Relaxed crystal structures

BaLaAgTe3 (Pnma), relaxed in r2SCAN+rVV10:
{"group": "Pnma", "cell": {"a": 11.804, "b": 4.611, "c": 15.062}, "sites": [["Ba", "4c", 0.2431, 0.25, -0.003], ["La", "4c", 0.4947, 0.25, 0.7519], ["Ag", "4c", 0.2536, 0.25, 0.2791], ["Te", "4c", 0.0668, 0.25, 0.3944], ["Te", "4c", 0.2457, 0.25, 0.6683], ["Te", "4c", 0.4441, 0.25, 0.3915]]}
